Relaxed structures from a DFT study of the reaction IrF6* → IrF5* + F* on Ir(111) precovered with 3.9 NH per nm²

They can include metastable forms and reference structures, such as a clean host or a free molecule. Learned potentials proposed many of the starting structures, and made any amorphous part.

A slab (H4Ir96N4), relaxed in rev-vdW-DF2 with the first 64 atoms held:
104
Lattice="10.9144 0 0 -5.4572 9.4522 0 0 0 27.5" pbc="T T F"
Ir 1.364 0.788 6
Ir 4.093 0.788 6
Ir 6.822 0.788 6
Ir 9.55 0.788 6
Ir 0 3.151 6
Ir 2.729 3.151 6
Ir 5.457 3.151 6
Ir 8.186 3.151 6
Ir -1.364 5.514 6
Ir 1.364 5.514 6
Ir 4.093 5.514 6
Ir 6.822 5.514 6
Ir -2.729 7.877 6
Ir 0 7.877 6
Ir 2.729 7.877 6
Ir 5.457 7.877 6
Ir 0 0 8.228
Ir 2.729 0 8.228
Ir 5.457 0 8.228
Ir 8.186 0 8.228
Ir -1.364 2.363 8.228
Ir 1.364 2.363 8.228
Ir 4.093 2.363 8.228
Ir 6.822 2.363 8.228
Ir -2.729 4.726 8.228
Ir 0 4.726 8.228
Ir 2.729 4.726 8.228
Ir 5.457 4.726 8.228
Ir -4.093 7.089 8.228
Ir -1.364 7.089 8.228
Ir 1.364 7.089 8.228
Ir 4.093 7.089 8.228
Ir 0 1.575 10.456
Ir 2.729 1.575 10.456
Ir 5.457 1.575 10.456
Ir 8.186 1.575 10.456
Ir -1.364 3.938 10.456
Ir 1.364 3.938 10.456
Ir 4.093 3.938 10.456
Ir 6.822 3.938 10.456
Ir -2.729 6.301 10.456
Ir 0 6.301 10.456
Ir 2.729 6.301 10.456
Ir 5.457 6.301 10.456
Ir -4.093 8.665 10.456
Ir -1.364 8.665 10.456
Ir 1.364 8.665 10.456
Ir 4.093 8.665 10.456
Ir 1.364 0.788 12.684
Ir 4.093 0.788 12.684
Ir 6.822 0.788 12.684
Ir 9.55 0.788 12.684
Ir 0 3.151 12.684
Ir 2.729 3.151 12.684
Ir 5.457 3.151 12.684
Ir 8.186 3.151 12.684
Ir -1.364 5.514 12.684
Ir 1.364 5.514 12.684
Ir 4.093 5.514 12.684
Ir 6.822 5.514 12.684
Ir -2.729 7.877 12.684
Ir 0 7.877 12.684
Ir 2.729 7.877 12.684
Ir 5.457 7.877 12.684
Ir 5.47 0.009 14.901
Ir -1.359 2.354 14.921
Ir 1.364 2.357 14.857
Ir 4.092 2.358 14.895
Ir 6.827 2.357 14.9
Ir 0.006 4.715 14.904
Ir 2.738 4.71 14.903
Ir 5.463 4.729 14.904
Ir 8.18 4.723 14.902
Ir -4.091 7.09 14.855
Ir -1.368 7.086 14.906
Ir 1.375 7.093 14.913
Ir 4.101 7.095 14.913
Ir -5.452 9.448 14.929
Ir -2.728 9.45 14.918
Ir 2.736 9.451 14.856
Ir 0.014 1.582 17.132
Ir -1.395 3.955 17.075
Ir 2.739 6.246 17.072
Ir 0.012 6.3 17.082
Ir -4.069 8.647 17.133
Ir -1.311 8.683 17.071
Ir 4.093 8.657 17.136
Ir 2.736 1.536 17.161
Ir 5.43 1.56 17.16
Ir 8.221 1.581 17.159
Ir 6.862 3.911 17.16
Ir 1.369 3.986 17.172
Ir 4.114 3.972 17.161
Ir -2.676 6.266 17.171
Ir 5.433 6.317 17.167
Ir 1.333 8.637 17.169
N 1.376 2.379 18.383
N 5.469 3.146 18.407
N -4.063 7.071 18.386
N 2.722 9.435 18.389
H 1.367 2.377 19.408
H 5.468 3.146 19.431
H -4.056 7.079 19.41
H 2.73 9.428 19.413
